Relaxed structures: P3121 BeF2(10-10) on P3221 SiO2(01-11)

3 cells of BeF2(10-10) on 2 of SiO2(01-11), with [0001] along [2-1-10]; the film is strained by −1.1% and −4.3% in the plane and +2.1% along its normal. The learned potential PET-MAD placed the film on the substrate, for up to three pairs of terminations. DFT then relaxed up to 6 Å on each side of the interface, with the rest of the substrate held and the rest of the film rigid, and the same atoms of each slab alone.

The interface (45 Be, 90 F, 72 O and 36 Si atoms), relaxed in r2SCAN+rVV10:
243
Lattice="4.874 0 0 0 13.6808 0 0 0 53.76" pbc="T T F"
O 3.545 5.478 7.113
O 1.108 12.318 7.113
O 1.809 3.472 7.912
O 4.245 10.313 7.912
Si 2.731 4.816 8.227
Si 0.294 11.656 8.227
O 4.761 1.616 8.377
O 2.324 8.456 8.377
Si 1.31 2.265 8.797
Si 3.747 9.106 8.797
O 2.303 0.99 8.925
O 4.74 7.83 8.925
O 1.646 5.864 9.016
O 4.083 12.705 9.016
Si 3.807 0.562 9.082
Si 1.37 7.403 9.082
O 3.58 4.306 9.585
O 1.143 11.146 9.585
O 1.1 2.708 10.358
O 3.537 9.549 10.358
O 4.152 0.84 11.028
O 1.715 7.68 11.028
Si 3.594 4.703 11.116
Si 1.157 11.543 11.116
O 4.586 5.973 11.4
O 2.149 12.813 11.4
Si 0.173 2.236 11.55
Si 2.61 9.077 11.55
O 2.179 5.136 11.751
O 4.616 11.976 11.751
O 4.017 3.386 11.979
Si 1.16 6.329 11.97
O 1.58 10.226 11.979
Si 3.597 13.17 11.97
O 1.107 1.922 12.805
O 3.544 8.762 12.805
O 1.107 6.646 13.546
O 3.544 13.487 13.546
Si 1.132 2.183 14.401
Si 3.569 9.024 14.401
O 4.112 5.115 14.549
O 1.675 11.955 14.549
O 2.092 3.444 14.721
O 4.529 10.285 14.721
Si 0.173 6.402 14.836
Si 2.61 13.242 14.836
O 4.529 2.519 14.951
O 2.092 9.36 14.951
O 1.675 0.849 15.124
O 4.112 7.689 15.124
Si 3.569 3.78 15.272
Si 1.132 10.621 15.272
O 1.107 6.158 16.127
O 3.544 12.998 16.127
O 3.544 4.042 16.867
O 1.107 10.882 16.867
Si 1.132 6.419 17.722
Si 3.569 13.259 17.722
O 1.675 2.51 17.871
O 4.112 9.351 17.871
O 4.529 0.84 18.043
O 2.092 7.68 18.043
Si 2.61 3.797 18.158
Si 0.173 10.638 18.158
O 4.529 6.755 18.273
O 2.092 13.595 18.273
O 1.675 5.085 18.445
O 4.112 11.925 18.445
Si 1.132 1.176 18.593
Si 3.569 8.016 18.593
O 3.544 3.553 19.448
O 1.107 10.393 19.448
O 1.107 1.437 20.189
O 3.544 8.277 20.189
Si 3.577 3.812 21.046
Si 1.134 10.65 21.048
O 1.663 6.735 21.198
O 4.111 13.572 21.219
O 4.542 5.062 21.381
O 2.1 11.902 21.389
Si 0.172 1.183 21.477
Si 2.606 8.018 21.469
O 2.096 4.136 21.588
O 4.542 10.994 21.634
O 4.111 2.467 21.768
O 1.68 9.315 21.772
Si 1.145 5.397 21.939
Si 3.568 12.245 21.962
O 3.586 7.753 22.711
O 1.105 0.931 22.776
O 1.161 5.627 23.539
O 3.52 12.526 23.556
O 4.008 4.197 24.315
Si 3.593 8.056 24.298
Si 1.118 1.207 24.363
O 4.526 9.381 24.505
O 2.054 2.484 24.687
O 2.067 8.395 24.716
Si 0.156 5.402 24.792
O 1.735 11.046 24.757
O 4.511 1.589 24.904
Si 2.701 12.344 24.946
O 4.17 6.753 25.018
Si 3.548 2.875 25.079
Si 1.122 9.623 25.082
O 1.668 13.598 25.152
O 0.842 4.955 26.151
O 3.681 12.22 26.19
F 3.594 3.214 26.659
F 0.907 9.617 26.704
F 3.501 8.453 26.947
Be 4.455 12.748 27.32
Be 0.275 4.375 27.394
Be 4.743 8.695 27.64
F 0.808 12.1 27.949
F 0.925 3.157 28.048
F 0.8 7.536 28.038
F 4.045 0.241 28.211
F 4.255 5.097 28.409
F 4.482 9.574 28.892
F 1.868 1.118 29.102
F 1.919 5.596 29.149
F 2.062 10.229 29.116
Be 1.559 2.607 29.328
Be 1.5 7.082 29.31
Be 1.445 11.615 29.299
Be 3.11 0.29 29.47
Be 3.22 4.854 29.527
F 2.879 3.351 29.631
F 2.757 7.897 29.701
Be 3.193 9.371 29.707
F 2.631 12.53 29.716
F 0.389 11.655 30.423
F 0.612 2.734 30.542
F 0.519 7.201 30.503
F 3.788 0.874 30.727
F 3.709 5.362 30.895
F 3.544 9.868 31.125
Be 4.838 1.722 31.51
Be 4.808 6.239 31.541
Be 4.74 10.743 31.562
F 1.018 0.723 32.055
F 1.024 5.279 32.065
F 0.991 9.821 32.061
F 4.249 2.501 32.715
F 4.249 7.062 32.715
F 4.249 11.622 32.715
F 1.953 3.269 33.225
F 1.953 7.83 33.225
F 1.953 12.39 33.225
Be 1.484 0.156 33.412
Be 1.484 4.716 33.412
Be 1.484 9.277 33.412
Be 3.127 2.437 33.773
Be 3.127 6.997 33.773
Be 3.127 11.557 33.773
F 2.663 0.987 33.954
F 2.663 5.547 33.954
F 2.663 10.107 33.954
F 0.362 0.223 34.472
F 0.362 4.783 34.472
F 0.362 9.343 34.472
F 3.599 2.991 35.125
F 3.599 7.552 35.125
F 3.599 12.112 35.125
Be 4.739 3.9 35.631
Be 4.739 8.46 35.631
Be 4.739 13.021 35.631
F 0.995 2.978 36.138
F 0.995 7.539 36.138
F 0.995 12.099 36.138
F 4.249 0.221 36.794
F 4.249 4.782 36.794
F 4.249 9.342 36.794
F 1.953 0.989 37.304
F 1.953 5.55 37.304
F 1.953 10.11 37.304
Be 1.484 2.436 37.491
Be 1.484 6.996 37.491
Be 1.484 11.557 37.491
Be 3.127 0.157 37.852
Be 3.127 4.717 37.852
Be 3.127 9.277 37.852
F 2.663 3.267 38.033
F 2.663 7.827 38.033
F 2.663 12.387 38.033
F 0.362 2.503 38.551
F 0.362 7.063 38.551
F 0.362 11.623 38.551
F 3.599 0.711 39.205
F 3.599 5.271 39.205
F 3.599 9.832 39.205
Be 4.739 1.62 39.71
Be 4.739 6.18 39.71
Be 4.739 10.741 39.71
F 0.995 0.698 40.217
F 0.995 5.258 40.217
F 0.995 9.819 40.217
F 4.249 2.501 40.873
F 4.249 7.062 40.873
F 4.249 11.622 40.873
F 1.953 3.269 41.383
F 1.953 7.83 41.383
F 1.953 12.39 41.383
Be 1.458 0.154 41.573
Be 1.458 4.714 41.573
Be 1.458 9.275 41.573
Be 3.133 2.427 41.932
Be 3.133 6.987 41.932
Be 3.133 11.547 41.932
F 2.631 0.987 42.13
F 2.631 5.547 42.13
F 2.631 10.108 42.13
F 0.301 0.259 42.597
F 0.301 4.82 42.597
F 0.301 9.38 42.597
F 3.691 2.921 43.281
F 3.691 7.481 43.281
F 3.691 12.041 43.281
Be 4.698 3.967 43.794
Be 4.698 8.527 43.794
Be 4.698 13.088 43.794
F 1.075 3.38 44.451
F 1.075 7.941 44.451
F 1.075 12.501 44.451
F 3.965 0.275 44.86
F 3.965 4.835 44.86
F 3.965 9.395 44.86
F 1.978 1.492 45.726
F 1.978 6.052 45.726
F 1.978 10.612 45.726
Be 2.84 0.316 45.826
Be 2.84 4.876 45.826
Be 2.84 9.436 45.826
Be 1.16 2.801 45.941
Be 1.16 7.361 45.941
Be 1.16 11.921 45.941
F 4.731 2.635 46.544
F 4.731 7.195 46.544
F 4.731 11.756 46.544
F 2.231 3.781 46.617
F 2.231 8.342 46.617
F 2.231 12.902 46.617

The strained slab of P3121 BeF2(10-10) alone (45 Be and 90 F atoms), relaxed in r2SCAN+rVV10:
135
Lattice="4.874 0 0 0 13.6808 0 0 0 33.6" pbc="T T F"
F 3.694 3.54 6.825
F 3.474 7.706 7.123
F 3.461 12.206 7.123
Be 4.581 3.857 7.852
Be 4.469 8.24 7.946
Be 4.445 12.78 7.933
F 0.872 3.016 8.327
F 0.872 7.547 8.343
F 0.86 12.124 8.349
F 4.184 0.329 8.809
F 4.282 4.936 8.897
F 4.226 9.437 8.867
F 1.873 1.021 9.505
F 1.93 5.575 9.495
F 1.902 10.142 9.505
Be 1.483 2.5 9.641
Be 1.49 7.035 9.65
Be 1.486 11.607 9.652
Be 3.119 0.24 9.935
F 2.764 3.293 10.011
Be 3.159 4.787 9.953
Be 3.128 9.348 9.959
F 2.725 7.862 10.087
F 2.732 12.43 10.07
F 0.477 2.624 10.813
F 0.442 7.128 10.792
F 0.453 11.714 10.805
F 3.667 0.784 11.264
F 3.643 5.297 11.322
F 3.649 9.883 11.303
Be 4.787 1.659 11.88
Be 4.77 6.194 11.89
Be 4.777 10.765 11.887
F 1.008 0.702 12.407
F 1.007 5.256 12.41
F 1.007 9.817 12.408
F 4.239 2.478 13.065
F 4.239 7.039 13.065
F 4.239 11.599 13.065
F 1.944 3.247 13.574
F 1.944 7.807 13.574
F 1.944 12.367 13.574
Be 1.474 0.133 13.761
Be 1.474 4.693 13.761
Be 1.474 9.254 13.761
Be 3.118 2.414 14.122
Be 3.118 6.974 14.122
Be 3.118 11.535 14.122
F 2.653 0.964 14.303
F 2.653 5.524 14.303
F 2.653 10.084 14.303
F 0.353 0.2 14.821
F 0.353 4.76 14.821
F 0.353 9.32 14.821
F 3.59 2.968 15.475
F 3.59 7.529 15.475
F 3.59 12.089 15.475
Be 4.729 3.877 15.98
Be 4.729 8.438 15.98
Be 4.729 12.998 15.98
F 0.985 2.955 16.487
F 0.985 7.516 16.487
F 0.985 12.076 16.487
F 4.239 0.198 17.144
F 4.239 4.759 17.144
F 4.239 9.319 17.144
F 1.944 0.966 17.653
F 1.944 5.527 17.653
F 1.944 10.087 17.653
Be 1.474 2.413 17.84
Be 1.474 6.973 17.84
Be 1.474 11.534 17.84
Be 3.118 0.134 18.201
Be 3.118 4.694 18.201
Be 3.118 9.255 18.201
F 2.653 3.244 18.383
F 2.653 7.804 18.383
F 2.653 12.364 18.383
F 0.353 2.48 18.9
F 0.353 7.04 18.9
F 0.353 11.6 18.9
F 3.59 0.688 19.554
F 3.59 5.248 19.554
F 3.59 9.809 19.554
Be 4.729 1.597 20.06
Be 4.729 6.157 20.06
Be 4.729 10.718 20.06
F 0.985 0.675 20.566
F 0.985 5.236 20.566
F 0.985 9.796 20.566
F 4.239 2.478 21.223
F 4.239 7.039 21.223
F 4.239 11.599 21.223
F 1.944 3.247 21.732
F 1.944 7.807 21.732
F 1.944 12.367 21.732
Be 1.448 0.131 21.922
Be 1.448 4.691 21.922
Be 1.448 9.252 21.922
Be 3.123 2.404 22.282
Be 3.123 6.964 22.282
Be 3.123 11.524 22.282
F 2.621 0.964 22.479
F 2.621 5.524 22.479
F 2.621 10.085 22.479
F 0.292 0.236 22.947
F 0.292 4.797 22.947
F 0.292 9.357 22.947
F 3.681 2.898 23.63
F 3.681 7.458 23.63
F 3.681 12.019 23.63
Be 4.689 3.944 24.144
Be 4.689 8.504 24.144
Be 4.689 13.065 24.144
F 1.065 3.357 24.801
F 1.065 7.918 24.801
F 1.065 12.478 24.801
F 3.956 0.252 25.209
F 3.956 4.812 25.209
F 3.956 9.372 25.209
F 1.969 1.469 26.075
F 1.969 6.029 26.075
F 1.969 10.589 26.075
Be 2.83 0.293 26.175
Be 2.83 4.853 26.175
Be 2.83 9.414 26.175
Be 1.151 2.778 26.29
Be 1.151 7.338 26.29
Be 1.151 11.898 26.29
F 4.722 2.612 26.893
F 4.722 7.172 26.893
F 4.722 11.733 26.893
F 2.222 3.759 26.966
F 2.222 8.319 26.966
F 2.222 12.879 26.966

The interface (45 Be, 90 F, 72 O and 36 Si atoms), relaxed in r2SCAN+rVV10:
243
Lattice="4.874 0 0 0 13.6808 0 0 0 53.76" pbc="T T F"
O 3.545 5.478 6.822
O 1.108 12.318 6.822
O 1.809 3.472 7.621
O 4.245 10.313 7.621
Si 2.731 4.816 7.936
Si 0.294 11.656 7.936
O 4.761 1.616 8.086
O 2.324 8.456 8.086
Si 1.31 2.265 8.506
Si 3.747 9.106 8.506
O 2.303 0.99 8.635
O 4.74 7.83 8.635
O 1.646 5.864 8.725
O 4.083 12.705 8.725
Si 3.807 0.562 8.791
Si 1.37 7.403 8.791
O 3.58 4.306 9.294
O 1.143 11.146 9.294
O 1.1 2.708 10.067
O 3.537 9.549 10.067
O 4.152 0.84 10.737
O 1.715 7.68 10.737
Si 3.594 4.703 10.825
Si 1.157 11.543 10.825
O 4.586 5.973 11.109
O 2.149 12.813 11.109
Si 0.173 2.236 11.259
Si 2.61 9.077 11.259
O 2.179 5.136 11.46
O 4.616 11.976 11.46
O 4.017 3.386 11.688
Si 1.16 6.329 11.679
O 1.58 10.226 11.688
Si 3.597 13.17 11.679
O 1.107 1.922 12.514
O 3.544 8.762 12.514
O 1.107 6.646 13.255
O 3.544 13.487 13.255
Si 1.132 2.183 14.11
Si 3.569 9.024 14.11
O 4.112 5.115 14.258
O 1.675 11.955 14.258
O 2.092 3.444 14.431
O 4.529 10.285 14.431
Si 0.173 6.402 14.546
Si 2.61 13.242 14.546
O 4.529 2.519 14.661
O 2.092 9.36 14.661
O 1.675 0.849 14.833
O 4.112 7.689 14.833
Si 3.569 3.78 14.981
Si 1.132 10.621 14.981
O 1.107 6.158 15.836
O 3.544 12.998 15.836
O 3.544 4.042 16.577
O 1.107 10.882 16.577
Si 1.132 6.419 17.432
Si 3.569 13.259 17.432
O 1.675 2.51 17.58
O 4.112 9.351 17.58
O 4.529 0.84 17.752
O 2.092 7.68 17.752
Si 2.61 3.797 17.867
Si 0.173 10.638 17.867
O 4.529 6.755 17.982
O 2.092 13.595 17.982
O 1.675 5.085 18.154
O 4.112 11.925 18.154
Si 1.132 1.176 18.303
Si 3.569 8.016 18.303
O 3.544 3.553 19.158
O 1.107 10.393 19.158
O 1.107 1.437 19.898
O 3.544 8.277 19.898
Si 3.58 3.815 20.755
Si 1.137 10.646 20.761
O 4.071 13.573 20.87
O 1.697 6.727 20.959
O 4.547 5.062 21.099
O 2.104 11.891 21.114
Si 0.145 1.166 21.157
Si 2.627 8.023 21.195
O 2.102 4.132 21.306
O 4.544 10.994 21.339
O 4.121 2.472 21.484
O 1.677 9.305 21.486
Si 1.147 5.387 21.679
Si 3.575 12.253 21.665
O 1.072 0.845 22.435
O 3.632 7.813 22.438
O 1.145 5.602 23.269
O 3.585 12.569 23.256
Si 1.154 1.226 23.99
Si 3.682 8.078 24.025
O 2.112 2.53 24.13
O 1.692 11.12 24.219
O 4.601 9.385 24.349
O 4.12 4.239 24.402
O 2.189 8.471 24.516
O 4.574 1.617 24.586
Si 2.695 12.36 24.607
Si 0.312 5.468 24.666
O 1.758 0.003 24.831
Si 3.537 2.829 24.777
O 4.272 6.814 24.786
Si 1.225 9.712 24.777
O 1.236 5.225 25.91
O 3.496 12.061 25.93
F 3.21 2.735 26.391
F 1.26 9.892 26.413
F 2.604 7.084 26.961
Be 1.414 6.043 27.207
Be 3.865 12.448 27.343
F 4.526 0.26 27.399
F 3.929 4.915 27.445
F 3.956 9.239 27.399
F 0.29 7.12 27.589
Be 3.865 3.524 27.709
Be 3.759 7.662 27.729
Be 0.341 10.01 27.775
F 0.316 2.659 27.894
F 0.066 11.498 27.997
Be 0.385 1.224 28.216
F 2.759 12.612 28.506
F 1.548 5.236 28.62
F 2.963 3.143 28.888
F 1.219 9.427 28.888
F 3.243 7.756 29.181
F 1.245 0.773 29.313
Be 2.327 4.388 29.624
Be 2.351 13.41 29.747
Be 2.336 8.808 29.795
F 3.486 0.652 30.28
F 3.43 5.238 30.314
F 3.241 9.986 30.27
F 1.54 3.694 30.798
F 1.73 12.603 30.903
F 1.681 8.1 30.986
F 4.245 2.767 31.483
F 4.243 7.338 31.52
F 4.27 11.924 31.451
Be 3.788 10.466 31.618
Be 3.846 1.303 31.664
Be 3.819 5.871 31.652
Be 0.561 3.645 31.986
Be 0.553 8.172 32.011
Be 0.606 12.717 31.981
F 0.106 9.641 32.135
F 0.174 0.498 32.195
F 0.106 5.072 32.281
F 2.687 1.24 32.684
F 2.687 5.801 32.684
F 2.687 10.361 32.684
F 1.05 3.032 33.338
F 1.05 7.592 33.338
F 1.05 12.153 33.338
Be 2.189 2.123 33.843
Be 2.189 6.684 33.843
Be 2.189 11.244 33.843
F 3.319 3.045 34.35
F 3.319 7.605 34.35
F 3.319 12.166 34.35
F 1.699 1.242 35.007
F 1.699 5.802 35.007
F 1.699 10.362 35.007
F 4.278 0.474 35.516
F 4.278 5.034 35.516
F 4.278 9.594 35.516
Be 3.808 3.587 35.703
Be 3.808 8.147 35.703
Be 3.808 12.708 35.703
Be 0.578 1.306 36.064
Be 0.578 5.867 36.064
Be 0.578 10.427 36.064
F 0.113 2.757 36.246
F 0.113 7.317 36.246
F 0.113 11.877 36.246
F 2.687 3.521 36.763
F 2.687 8.081 36.763
F 2.687 12.641 36.763
F 1.05 0.752 37.417
F 1.05 5.312 37.417
F 1.05 9.873 37.417
Be 2.189 4.403 37.923
Be 2.189 8.964 37.923
Be 2.189 13.524 37.923
F 3.319 0.765 38.429
F 3.319 5.325 38.429
F 3.319 9.886 38.429
F 1.699 3.522 39.086
F 1.699 8.082 39.086
F 1.699 12.643 39.086
F 4.278 2.754 39.595
F 4.278 7.314 39.595
F 4.278 11.874 39.595
Be 3.808 1.307 39.782
Be 3.808 5.867 39.782
Be 3.808 10.428 39.782
Be 0.578 3.586 40.143
Be 0.578 8.147 40.143
Be 0.578 12.707 40.143
F 0.113 0.476 40.325
F 0.113 5.037 40.325
F 0.113 9.597 40.325
F 2.687 1.24 40.843
F 2.687 5.801 40.843
F 2.687 10.361 40.843
F 1.05 3.032 41.5
F 1.05 7.592 41.5
F 1.05 12.152 41.5
Be 2.152 2.08 42.015
Be 2.152 6.641 42.015
Be 2.152 11.201 42.015
F 3.279 2.961 42.614
F 3.279 7.521 42.614
F 3.279 12.081 42.614
F 1.594 1.132 43.101
F 1.594 5.692 43.101
F 1.594 10.253 43.101
F 4.197 0.412 43.859
F 4.197 4.972 43.859
F 4.197 9.533 43.859
Be 3.796 3.485 43.96
Be 3.796 8.046 43.96
Be 3.796 12.606 43.96
Be 0.57 1.235 44.257
Be 0.57 5.795 44.257
Be 0.57 10.355 44.257
F 0.147 2.695 44.426
F 0.147 7.255 44.426
F 0.147 11.815 44.426
F 2.691 3.389 45.045
F 2.691 7.949 45.045
F 2.691 12.509 45.045
F 1.202 0.745 45.574
F 1.202 5.306 45.574
F 1.202 9.866 45.574
Be 2.439 4.558 45.996
Be 2.439 9.118 45.996
Be 2.439 13.678 45.996
F 3.395 0.438 46.919
F 3.395 4.998 46.919
F 3.395 9.558 46.919

The strained slab of P3121 BeF2(10-10) alone (45 Be and 90 F atoms), relaxed in r2SCAN+rVV10:
135
Lattice="4.874 0 0 0 13.6808 0 0 0 33.6" pbc="T T F"
F 1.698 10.428 6.668
F 2.177 4.233 6.878
F 2.657 6.72 6.944
F 4.605 8.643 6.93
F 1.726 1.734 7.078
F 4.72 13.439 7.176
F 4.178 2.229 7.326
F 0.19 6.188 7.283
Be 2.724 2.879 7.491
Be 1.651 5.659 7.465
Be 3.986 7.353 7.513
Be 0.697 9.782 7.487
Be 0.408 1.174 7.674
Be 3.945 12.31 7.825
F 4.508 10.978 8.009
F 2.725 12.774 8.573
F 1.312 9.132 8.809
F 2.758 3.173 9.001
F 1.668 5.419 9.013
F 3.503 7.744 8.976
F 0.869 0.773 9.157
Be 2.47 8.662 9.706
Be 2.075 13.624 9.744
Be 2.416 4.391 9.878
F 3.19 0.843 10.308
F 3.231 9.892 10.296
F 3.636 5.146 10.429
F 1.611 12.663 10.858
F 1.612 3.769 11.024
F 1.806 7.956 10.951
F 4.255 2.805 11.528
F 4.327 7.306 11.51
F 4.231 11.881 11.482
Be 3.786 10.403 11.626
Be 3.785 1.348 11.65
Be 3.888 5.871 11.764
Be 0.661 8.136 11.976
Be 0.553 12.7 12.007
F 0.101 0.487 12.13
Be 0.536 3.674 12.1
F 0.161 9.597 12.07
F 0.116 5.089 12.486
F 2.695 1.246 12.725
F 2.695 5.806 12.725
F 2.695 10.366 12.725
F 1.058 3.037 13.379
F 1.058 7.598 13.379
F 1.058 12.158 13.379
Be 2.197 2.128 13.884
Be 2.197 6.689 13.884
Be 2.197 11.249 13.884
F 3.327 3.05 14.391
F 3.327 7.611 14.391
F 3.327 12.171 14.391
F 1.707 1.247 15.047
F 1.707 5.807 15.047
F 1.707 10.368 15.047
F 4.286 0.479 15.557
F 4.286 5.039 15.557
F 4.286 9.6 15.557
Be 3.816 3.592 15.744
Be 3.816 8.153 15.744
Be 3.816 12.713 15.744
Be 0.585 1.311 16.105
Be 0.585 5.872 16.105
Be 0.585 10.432 16.105
F 0.121 2.762 16.286
F 0.121 7.322 16.286
F 0.121 11.882 16.286
F 2.695 3.526 16.804
F 2.695 8.086 16.804
F 2.695 12.646 16.804
F 1.058 0.757 17.458
F 1.058 5.317 17.458
F 1.058 9.878 17.458
Be 2.197 4.408 17.963
Be 2.197 8.969 17.963
Be 2.197 13.529 17.963
F 3.327 0.77 18.47
F 3.327 5.33 18.47
F 3.327 9.891 18.47
F 1.707 3.527 19.127
F 1.707 8.087 19.127
F 1.707 12.648 19.127
F 4.286 2.759 19.636
F 4.286 7.319 19.636
F 4.286 11.88 19.636
Be 3.816 1.312 19.823
Be 3.816 5.873 19.823
Be 3.816 10.433 19.823
Be 0.585 3.592 20.184
Be 0.585 8.152 20.184
Be 0.585 12.712 20.184
F 0.121 0.482 20.366
F 0.121 5.042 20.366
F 0.121 9.602 20.366
F 2.695 1.246 20.883
F 2.695 5.806 20.883
F 2.695 10.366 20.883
F 1.058 3.037 21.541
F 1.058 7.597 21.541
F 1.058 12.158 21.541
Be 2.159 2.086 22.056
Be 2.159 6.646 22.056
Be 2.159 11.206 22.056
F 3.287 2.966 22.654
F 3.287 7.526 22.654
F 3.287 12.087 22.654
F 1.602 1.137 23.142
F 1.602 5.698 23.142
F 1.602 10.258 23.142
F 4.205 0.417 23.9
F 4.205 4.978 23.9
F 4.205 9.538 23.9
Be 3.804 3.49 24.001
Be 3.804 8.051 24.001
Be 3.804 12.611 24.001
Be 0.578 1.24 24.298
Be 0.578 5.8 24.298
Be 0.578 10.36 24.298
F 0.155 2.7 24.466
F 0.155 7.26 24.466
F 0.155 11.821 24.466
F 2.698 3.394 25.086
F 2.698 7.954 25.086
F 2.698 12.514 25.086
F 1.21 0.751 25.614
F 1.21 5.311 25.614
F 1.21 9.871 25.614
Be 2.446 0.003 26.037
Be 2.446 4.563 26.037
Be 2.446 9.123 26.037
F 3.402 0.443 26.96
F 3.402 5.003 26.96
F 3.402 9.563 26.96
